Relaxed structures from a DFT study of these cases:
- the reaction Ru(dmbd)(CO)3 → Ru(dmbd)(CO)2* + CO (Ru(dmbd)(CO)3 = tricarbonyl(2,3-dimethylbutadiene)ruthenium) on methylated amorphous SiO2 (a model of SiOCH), with 2.8 Si-CH3 and 1.4 OH per nm²
- the reaction O-H* + Ru(dmbd)(CO)3 → O-Ru(CO)3(dmbd·H)* (Ru(dmbd)(CO)3 = tricarbonyl(2,3-dimethylbutadiene)ruthenium) on methylated amorphous SiO2 (a model of SiOCH), with 2.8 Si-CH3 and 1.4 OH per nm²
- tricarbonyl(2,3-dimethylbutadiene)ruthenium adsorbed on methylated amorphous SiO2 (a model of SiOCH), with 2.8 Si-CH3 and 1.4 OH per nm²

They can include metastable forms and reference structures, such as a clean host or a free molecule. Learned potentials proposed many of the starting structures, and made any amorphous part.

A slab (C13H30O59RuSi29), relaxed in r2SCAN+rVV10 with the first 34 atoms held:
132
Lattice="12.0481 0 0 -0.1842 12.0409 0 0 0 32.5" pbc="T T F"
H 6.495 8.504 6
H 1.397 2.37 6.221
H 5.891 4.253 6.189
H 11.44 11.547 6.236
O 0.269 11.59 6.618
O 0.771 2.226 6.933
O 8.161 3.645 7.092
H 10.634 4.226 7.212
Si 6.606 3.958 7.436
Si 6.571 8.685 7.449
Si 0.771 0.764 7.654
O 7.192 10.182 7.744
H 2.94 4.14 7.884
Si 9.444 3.98 8.027
O 5.941 2.668 8.148
O 7.549 7.546 8.092
O 5.076 8.57 8.086
O 2.237 0.405 8.21
O 6.488 5.182 8.481
O 9.145 0.083 8.704
O 11.695 0.874 8.784
O 9.067 5.368 8.81
O 3.884 10.753 8.875
O 9.703 2.679 8.951
Si 7.654 6.183 8.968
Si 7.948 10.878 9.001
Si 3.326 0.06 9.347
Si 10.2 1.178 9.301
Si 4.285 9.267 9.312
O 8.806 9.659 9.647
O 2.968 8.441 9.835
O 6.863 11.426 10.101
O 5.329 9.28 10.562
O 2.308 11.819 10.685
Si 3.015 4.297 9.33
O 3.02 5.893 9.459
O 4.473 1.163 9.662
Si 5.367 2.514 9.67
O 4.382 3.744 9.99
O 1.802 3.604 10.153
O 7.312 6.459 10.518
Si 2.851 7.02 10.572
O 6.531 2.629 10.813
O 10.319 1.084 10.902
Si 9.195 9.489 11.218
O 1.404 6.785 11.27
O 11.723 3.25 11.534
O 10.664 10.049 11.503
O 4.133 7.029 11.58
Si 1.292 3.311 11.665
O 9.023 7.971 11.72
Si 7.085 11.474 11.715
Si 10.458 2.329 11.93
O 9.034 3.161 11.859
Si 4.975 8.393 11.914
Si 7.578 2.416 12.037
Si 7.685 7.086 11.952
Si 2 0.295 12.129
O 7.932 0.85 12.06
O 8.153 10.344 12.1
O 1.974 1.93 12.215
O 0.307 11.849 12.337
O 6.412 7.95 12.515
O 1.669 4.573 12.646
Si 1.145 6.122 12.733
O 5.849 11.292 12.743
Si 11.414 10.636 12.808
O 3.997 9.243 12.874
O 8.021 5.962 13.037
O 2.729 11.6 13.25
O 11.681 6.147 13.331
O 0.267 9.384 13.305
O 10.735 1.834 13.42
O 7.07 2.762 13.54
O 1.919 7.172 13.72
H 9.237 3.865 13.778
O 10.405 11.269 13.917
Si 3.359 10.274 13.95
Si 1.132 8.481 14.333
Si 5.952 11.265 14.409
Si 10.339 0.743 14.563
Si 8.507 5.766 14.58
H 7.063 9.135 14.61
O 9.171 4.274 14.651
O 8.754 1.001 14.837
H 8.262 10.414 14.762
O 6.202 0.743 14.944
Si 7.375 1.865 14.91
Si 11.308 6.479 14.919
O 2.282 9.476 14.875
O 9.718 6.797 14.976
C 7.249 10.125 15.03
O 4.516 10.733 14.954
H 1.471 0.792 15.148
H 6.23 5.471 15.424
O 0.066 7.852 15.38
H 2.929 1.668 15.623
H 1.348 2.467 15.667
H 11.475 4.155 15.714
C 7.099 6.058 15.722
H 6.821 7.114 15.682
O 11.229 0.983 15.83
C 1.864 1.523 15.845
H 0.293 11.115 15.909
H 0.938 5.063 15.951
C 11.895 5.117 16.008
H 7.172 10.059 16.117
C 7.228 2.775 16.5
H 6.31 3.362 16.546
H 8.076 3.423 16.702
H 7.349 5.819 16.756
C 0.559 10.915 16.938
H 11.627 5.313 17.047
C 1.769 1.084 17.284
H 7.171 2.016 17.285
H 0.45 9.888 17.263
C 1.481 11.741 17.62
Ru 11.6 0.534 17.813
C 9.731 11.652 17.884
H 2.266 3.052 17.954
O 8.738 11.099 17.964
H 3.594 1.904 18.079
C 2.511 2.019 18.208
C 10.944 2.304 18.221
H 3.207 10.847 18.404
O 10.522 3.332 18.474
C 2.229 11.157 18.786
H 1.732 10.273 19.183
H 2.278 1.868 19.261
C 11.882 0.2 19.621
H 2.406 11.86 19.596
O 12.008 0.004 20.746

A slab (C12H30O58RuSi29), relaxed in r2SCAN+rVV10 with the first 34 atoms held:
130
Lattice="12.0481 0 0 -0.1842 12.0409 0 0 0 32.5" pbc="T T F"
H 6.495 8.504 6
H 1.397 2.37 6.221
H 5.891 4.253 6.189
H 11.44 11.547 6.236
O 0.269 11.591 6.618
O 0.771 2.226 6.933
O 8.161 3.645 7.092
H 10.633 4.226 7.212
Si 6.606 3.958 7.436
Si 6.571 8.685 7.449
Si 0.771 0.764 7.654
O 7.192 10.182 7.744
H 2.94 4.14 7.884
Si 9.444 3.98 8.027
O 5.941 2.668 8.148
O 7.549 7.546 8.092
O 5.076 8.57 8.086
O 2.237 0.405 8.21
O 6.488 5.182 8.481
O 9.145 0.083 8.704
O 11.695 0.874 8.784
O 9.067 5.368 8.81
O 3.884 10.753 8.875
O 9.703 2.679 8.951
Si 7.654 6.183 8.968
Si 7.948 10.878 9.001
Si 3.326 0.06 9.347
Si 10.2 1.178 9.301
Si 4.285 9.267 9.312
O 8.806 9.659 9.647
O 2.968 8.441 9.835
O 6.863 11.426 10.101
O 5.329 9.28 10.562
O 2.308 11.819 10.685
Si 3.019 4.3 9.33
O 3.015 5.894 9.467
O 4.471 1.164 9.661
Si 5.367 2.513 9.669
O 4.387 3.746 9.99
O 1.806 3.598 10.149
O 7.315 6.458 10.521
Si 2.849 7.024 10.58
O 6.534 2.613 10.81
O 10.326 1.091 10.903
Si 9.201 9.479 11.211
O 1.405 6.793 11.285
O 11.726 3.272 11.532
O 10.679 10.037 11.473
O 4.135 7.032 11.582
Si 1.299 3.324 11.664
O 9.022 7.967 11.721
Si 7.094 11.465 11.715
Si 10.461 2.351 11.911
O 9.031 3.16 11.856
Si 4.968 8.401 11.918
Si 7.575 2.408 12.04
Si 7.678 7.086 11.96
Si 2.009 0.299 12.131
O 7.938 0.842 12.076
O 8.18 10.352 12.097
O 1.96 1.933 12.214
O 0.317 11.839 12.347
O 6.409 7.964 12.514
O 1.686 4.581 12.641
O 5.862 11.254 12.736
Si 1.155 6.13 12.752
Si 11.427 10.612 12.78
O 3.969 9.25 12.861
O 8.008 5.972 13.056
O 0.253 9.364 13.302
O 2.737 11.626 13.264
O 10.754 1.835 13.403
O 11.698 6.136 13.358
O 7.072 2.759 13.538
O 1.931 7.188 13.731
H 9.206 3.897 13.761
O 10.393 11.264 13.875
Si 3.355 10.282 13.954
Si 1.129 8.483 14.351
Si 5.971 11.23 14.403
Si 10.293 0.723 14.474
O 9.156 4.275 14.648
Si 8.504 5.777 14.603
H 7.095 9.101 14.649
H 8.284 10.391 14.744
O 6.248 0.708 14.913
O 8.79 1.065 14.894
Si 7.356 1.886 14.928
Si 11.314 6.472 14.949
O 2.252 9.517 14.877
O 4.534 10.707 14.944
O 9.725 6.803 14.972
C 7.276 10.105 15.035
O 0.067 7.855 15.391
H 6.247 5.467 15.507
H 0.093 0.584 15.73
H 6.819 7.125 15.707
O 11.23 0.879 15.814
H 11.448 4.162 15.784
C 7.115 6.075 15.762
H 0.927 5.042 16
C 11.886 5.123 16.052
H 7.216 10.07 16.126
C 7.093 2.796 16.486
H 6.084 3.212 16.507
H 10.032 10.222 16.587
H 7.814 3.58 16.678
H 7.398 5.865 16.795
H 11.624 5.336 17.09
H 11.691 10.141 17.195
H 7.165 2.066 17.296
H 8.505 11.804 17.4
C 10.641 10.162 17.489
H 10.423 9.198 17.958
Ru 11.018 1.384 18.097
C 0.661 2.19 18.174
C 10.101 3.018 18.151
C 9.296 0.006 18.267
O 1.697 2.692 18.254
O 9.563 4.017 18.374
C 10.313 11.279 18.438
H 0.911 10.529 18.83
H 8.726 0.322 19.133
C 11.238 11.719 19.418
C 0.492 11.032 19.7
C 11.03 0.884 20.135
H 1.227 11.747 20.071
H 0.352 10.276 20.48
H 10.036 0.941 20.571
H 11.79 1.319 20.775

A slab (C12H30O58RuSi29), relaxed in r2SCAN+rVV10 with the first 34 atoms held:
130
Lattice="12.0481 0 0 -0.1842 12.0409 0 0 0 32.5" pbc="T T F"
H 6.495 8.504 6
H 1.397 2.37 6.221
H 5.891 4.253 6.189
H 11.44 11.547 6.236
O 0.269 11.59 6.618
O 0.771 2.226 6.933
O 8.161 3.645 7.092
H 10.634 4.226 7.212
Si 6.606 3.958 7.436
Si 6.571 8.685 7.449
Si 0.771 0.764 7.654
O 7.192 10.182 7.744
H 2.94 4.14 7.884
Si 9.444 3.98 8.027
O 5.941 2.668 8.148
O 7.549 7.546 8.092
O 5.076 8.57 8.086
O 2.237 0.405 8.21
O 6.488 5.182 8.481
O 9.145 0.083 8.704
O 11.695 0.874 8.784
O 9.067 5.368 8.81
O 3.884 10.753 8.875
O 9.703 2.679 8.951
Si 7.654 6.183 8.968
Si 7.948 10.878 9.001
Si 3.326 0.06 9.347
Si 10.2 1.178 9.301
Si 4.285 9.267 9.312
O 8.806 9.659 9.647
O 2.968 8.441 9.835
O 6.863 11.426 10.101
O 5.329 9.28 10.562
O 2.308 11.819 10.685
Si 3.019 4.299 9.33
O 3.011 5.893 9.469
O 4.47 1.165 9.662
Si 5.367 2.514 9.67
O 4.387 3.748 9.989
O 1.808 3.592 10.147
O 7.311 6.459 10.518
Si 2.848 7.024 10.581
O 6.533 2.617 10.813
O 10.327 1.091 10.902
Si 9.197 9.481 11.214
O 1.405 6.79 11.288
O 11.726 3.275 11.527
O 10.673 10.036 11.489
O 4.133 7.032 11.583
Si 1.298 3.319 11.661
O 9.02 7.967 11.719
Si 7.089 11.468 11.717
Si 10.462 2.352 11.907
O 9.032 3.162 11.857
Si 4.97 8.4 11.918
Si 7.575 2.409 12.041
Si 7.677 7.087 11.956
Si 2.005 0.294 12.131
O 7.942 0.845 12.068
O 8.173 10.351 12.098
O 1.954 1.928 12.217
O 0.316 11.831 12.345
O 6.409 7.962 12.514
O 1.69 4.574 12.64
O 5.86 11.272 12.744
Si 1.158 6.122 12.754
Si 11.429 10.606 12.794
O 3.976 9.252 12.864
O 8.005 5.967 13.046
O 0.257 9.356 13.31
O 2.731 11.621 13.266
O 10.76 1.829 13.394
O 11.704 6.121 13.365
O 7.075 2.758 13.541
H 9.199 3.899 13.749
O 1.936 7.176 13.733
O 10.411 11.261 13.901
Si 3.358 10.28 13.956
Si 1.135 8.472 14.354
Si 5.97 11.244 14.415
Si 10.296 0.725 14.473
O 9.156 4.277 14.637
Si 8.501 5.778 14.592
H 7.086 9.116 14.632
H 8.281 10.397 14.773
O 6.234 0.726 14.927
O 8.782 1.044 14.869
Si 7.364 1.883 14.929
O 2.263 9.502 14.876
O 4.528 10.72 14.949
Si 11.308 6.466 14.951
O 9.722 6.804 14.961
C 7.267 10.111 15.04
O 0.074 7.839 15.395
H 6.225 5.514 15.457
H 0.119 0.864 15.713
C 7.11 6.08 15.748
H 6.854 7.142 15.729
O 11.215 0.971 15.811
H 11.432 4.148 15.756
H 0.886 5.047 16.072
C 11.842 5.108 16.067
H 7.192 10.064 16.129
H 1.42 11.519 16.288
C 7.176 2.802 16.498
H 6.258 3.391 16.495
H 8.017 3.449 16.727
H 7.369 5.823 16.776
H 11.682 10.19 16.977
H 2 1.018 17.105
H 11.517 5.298 17.092
H 7.085 2.055 17.29
C 1.621 11.993 17.252
H 2.555 11.546 17.605
C 11.58 10.708 17.926
C 8.788 12.01 18.003
Ru 10.729 0.621 18.056
O 7.72 11.584 18.133
C 0.503 11.721 18.219
C 10.259 2.402 18.399
O 9.974 3.494 18.65
H 11.182 10.09 18.721
H 1.915 2.076 18.928
C 0.451 0.521 19.338
C 1.373 1.626 19.759
C 11.261 0.25 20.056
H 0.815 2.412 20.268
H 10.849 11.27 20.352
H 2.115 1.243 20.467
H 10.991 0.975 20.817

A slab (C13H30O59RuSi29), relaxed in r2SCAN+rVV10 with the first 34 atoms held:
132
Lattice="12.0481 0 0 -0.1842 12.0409 0 0 0 32.5" pbc="T T F"
H 6.495 8.504 6
H 1.397 2.37 6.221
H 5.891 4.253 6.189
H 11.44 11.547 6.236
O 0.269 11.591 6.618
O 0.771 2.226 6.933
O 8.161 3.645 7.092
H 10.633 4.226 7.212
Si 6.606 3.958 7.436
Si 6.571 8.685 7.449
Si 0.771 0.764 7.654
O 7.192 10.182 7.744
H 2.94 4.14 7.884
Si 9.444 3.98 8.027
O 5.941 2.668 8.148
O 7.549 7.546 8.092
O 5.076 8.57 8.086
O 2.237 0.405 8.21
O 6.488 5.182 8.481
O 9.145 0.083 8.704
O 11.695 0.874 8.784
O 9.067 5.368 8.81
O 3.884 10.753 8.875
O 9.703 2.679 8.951
Si 7.654 6.183 8.968
Si 7.948 10.878 9.001
Si 3.326 0.06 9.347
Si 10.2 1.178 9.301
Si 4.285 9.267 9.312
O 8.806 9.659 9.647
O 2.968 8.441 9.835
O 6.863 11.426 10.101
O 5.329 9.28 10.562
O 2.308 11.819 10.685
Si 3.007 4.296 9.331
O 3.005 5.891 9.463
O 4.475 1.164 9.665
Si 5.365 2.519 9.669
O 4.376 3.744 9.989
O 1.795 3.597 10.157
O 7.308 6.47 10.514
Si 2.852 7.021 10.577
O 6.541 2.655 10.8
O 10.329 1.084 10.905
Si 9.203 9.49 11.215
O 1.414 6.787 11.292
O 10.678 10.043 11.486
O 11.734 3.239 11.577
O 4.144 7.025 11.573
Si 1.305 3.308 11.677
O 9.023 7.976 11.721
Si 7.09 11.473 11.715
O 9.052 3.145 11.903
Si 7.679 7.096 11.95
Si 4.975 8.393 11.913
O 7.927 0.86 12.021
Si 10.474 2.306 11.957
Si 7.574 2.421 12.031
Si 2.016 0.293 12.134
O 8.177 10.361 12.1
O 1.987 1.927 12.225
O 0.326 11.834 12.344
O 6.415 7.969 12.517
O 1.695 4.569 12.651
Si 1.164 6.115 12.754
Si 11.451 10.6 12.789
O 5.871 11.288 12.761
O 3.984 9.238 12.864
O 7.999 5.962 13.026
O 2.758 11.608 13.247
O 11.701 6.13 13.347
O 0.302 9.342 13.255
O 10.772 1.77 13.441
O 7.034 2.753 13.526
H 9.224 3.902 13.685
O 1.942 7.157 13.745
Si 3.364 10.271 13.947
O 10.453 11.212 13.928
Si 1.139 8.467 14.333
Si 5.956 11.265 14.428
Si 10.268 0.662 14.518
O 9.193 4.274 14.578
Si 8.51 5.759 14.562
O 8.691 0.926 14.696
H 8.26 10.35 14.714
H 7 9.126 14.788
Si 7.36 1.851 14.885
Si 11.299 6.483 14.928
O 9.708 6.807 14.944
O 2.267 9.492 14.869
O 6.165 0.751 14.964
O 4.527 10.703 14.953
C 7.258 10.146 15.079
H 6.25 5.407 15.435
O 0.056 7.861 15.366
H 1.408 1.444 15.555
H 4.294 2.479 15.662
C 7.112 6.011 15.725
H 6.809 7.06 15.7
H 11.451 4.167 15.751
H 1.677 11.734 15.768
O 10.886 0.898 15.98
H 0.885 5.096 16.073
C 11.84 5.139 16.055
C 1.898 0.696 16.175
H 11.788 0.671 16.242
H 2.796 3.197 16.249
H 7.265 10.195 16.171
C 3.618 2.534 16.521
C 7.389 2.744 16.486
H 8.297 3.326 16.611
H 6.524 3.391 16.622
C 3.102 1.159 16.817
H 7.383 5.77 16.753
H 11.511 5.334 17.077
H 2.518 10.475 17.062
H 7.361 1.98 17.266
H 4.159 2.977 17.356
C 3.723 0.253 17.721
H 5.831 0.272 17.898
C 2.881 11.033 17.913
Ru 1.621 0.592 18.371
C 4.964 0.588 18.487
C 0.7 2.262 18.531
O 11.133 10.684 18.544
C -0.059 11.439 18.483
H 5.071 1.651 18.695
O 0.141 3.253 18.66
H 3.26 10.414 18.719
H 4.994 0.042 19.43
C 2.064 0.605 20.225
O 2.367 0.594 21.33
